Relaxed structures: Cr(110) on ZrSiO4(100) (zircon structure)

The metal film is strained to fit the substrate, and the learned potential PET-MAD placed it. DFT then relaxed the substrate's upper half and the film's two nearest planes, with the rest of the film rigid.

The substrate's slab alone (48 O, 12 Si and 12 Zr atoms), relaxed in r2SCAN+rVV10:
72
Lattice="5.9825 0 0 0 13.2147 0 0 0 27.4267" pbc="T T F"
O 2.499 1.651 5.501
O 3.483 4.954 5.5
O 2.499 8.258 5.501
O 3.483 11.562 5.5
O 4.843 0.46 6.547
O 4.842 2.841 6.546
O 1.14 3.763 6.546
O 1.141 6.144 6.547
O 4.843 7.068 6.547
O 4.842 9.449 6.546
O 1.14 10.371 6.546
O 1.141 12.751 6.547
Si 3.704 1.65 6.563
Si 2.279 4.953 6.563
Si 3.704 8.258 6.563
Si 2.279 11.561 6.563
Zr 0.819 1.65 6.723
Zr 5.163 4.954 6.722
Zr 0.819 8.258 6.723
Zr 5.163 11.561 6.722
O 2.723 1.651 7.91
O 3.261 4.954 7.909
O 2.723 8.258 7.91
O 3.261 11.562 7.909
O 0.336 1.653 8.768
O 5.646 4.955 8.768
O 0.336 8.26 8.768
O 5.646 11.562 8.768
O 4.164 0.434 9.986
Zr 2.243 1.652 9.986
Si 5.235 1.652 9.986
O 4.164 2.87 9.986
O 1.819 3.737 9.986
Si 0.748 4.956 9.986
Zr 3.739 4.956 9.986
O 1.819 6.174 9.986
O 4.164 7.041 9.986
Zr 2.243 8.259 9.986
Si 5.235 8.259 9.986
O 4.164 9.478 9.986
O 1.819 10.345 9.986
Si 0.748 11.563 9.986
Zr 3.739 11.563 9.986
O 1.819 12.781 9.986
O 0.337 1.652 11.204
O 5.645 4.956 11.204
O 0.337 8.259 11.204
O 5.645 11.563 11.204
O 2.724 1.651 12.06
O 3.259 4.956 12.06
O 2.724 8.259 12.06
O 3.259 11.564 12.06
Zr 0.819 1.65 13.249
Zr 5.164 4.953 13.25
Zr 0.819 8.257 13.249
Zr 5.164 11.56 13.25
O 4.842 0.46 13.425
Si 3.704 1.65 13.406
O 4.843 2.841 13.423
O 1.139 3.764 13.422
Si 2.279 4.953 13.407
O 1.141 6.144 13.424
O 4.842 7.067 13.425
Si 3.704 8.258 13.406
O 4.843 9.448 13.423
O 1.139 10.371 13.422
Si 2.279 11.56 13.407
O 1.141 12.751 13.424
O 2.499 1.649 14.469
O 3.484 4.951 14.47
O 2.499 8.257 14.469
O 3.484 11.558 14.47

The strained film alone (48 Cr atoms), relaxed in r2SCAN+rVV10:
48
Lattice="5.9825 0 0 0 13.2147 0 0 0 27.4267" pbc="T T F"
Cr 2.138 0.444 16.819
Cr 5.13 0.444 16.819
Cr 0.643 2.646 16.819
Cr 3.634 2.646 16.819
Cr 2.138 4.849 16.819
Cr 5.13 4.849 16.819
Cr 0.643 7.051 16.819
Cr 3.634 7.051 16.819
Cr 2.138 9.254 16.819
Cr 5.13 9.254 16.819
Cr 0.643 11.456 16.819
Cr 3.634 11.456 16.819
Cr 0.643 0.444 18.866
Cr 3.634 0.444 18.866
Cr 2.138 2.646 18.866
Cr 5.13 2.646 18.866
Cr 0.643 4.849 18.866
Cr 3.634 4.849 18.866
Cr 2.138 7.051 18.866
Cr 5.13 7.051 18.866
Cr 0.643 9.254 18.866
Cr 3.634 9.254 18.866
Cr 2.138 11.456 18.866
Cr 5.13 11.456 18.866
Cr 2.138 0.444 20.928
Cr 5.129 0.444 20.928
Cr 0.643 2.646 20.927
Cr 3.634 2.646 20.927
Cr 2.138 4.849 20.928
Cr 5.129 4.849 20.928
Cr 0.643 7.051 20.927
Cr 3.634 7.051 20.927
Cr 2.138 9.254 20.928
Cr 5.129 9.254 20.928
Cr 0.643 11.456 20.927
Cr 3.634 11.456 20.927
Cr 0.643 0.444 23.01
Cr 3.634 0.444 23.01
Cr 2.138 2.646 23.01
Cr 5.129 2.646 23.01
Cr 0.643 4.849 23.01
Cr 3.634 4.849 23.01
Cr 2.138 7.051 23.01
Cr 5.129 7.051 23.01
Cr 0.643 9.254 23.01
Cr 3.634 9.254 23.01
Cr 2.138 11.456 23.01
Cr 5.129 11.456 23.01
